Relaxed crystal structures

ScSiH (Cmcm), relaxed in r2SCAN:
{"group": "Cmcm", "cell": {"a": 3.721, "b": 10.866, "c": 3.7}, "sites": [["Sc", "4c", 0, 0.1504, 0.25], ["Si", "4c", 0, 0.4367, 0.25], ["H", "4c", 0, 0.7463, 0.25]]}

YSiH (Pnma), relaxed in r2SCAN:
{"group": "Pnma", "cell": {"a": 7.661, "b": 3.875, "c": 6.042}, "sites": [["Y", "4c", 0.1748, 0.25, 0.1238], ["Si", "4c", 0.0251, 0.25, 0.6086], ["H", "4c", 0.3805, 0.25, 0.4283]]}

YSiH (I41/amd), relaxed in r2SCAN:
{"group": "I4_1/amd", "origin": 2, "cell": {"a": 3.927, "c": 23.366}, "sites": [["Y", "8e", 0, 0.25, 0.1765], ["Si", "8e", 0, 0.25, 0.0278], ["H", "4a", 0, 0.75, 0.125], ["H", "4b", 0, 0.25, 0.375]]}
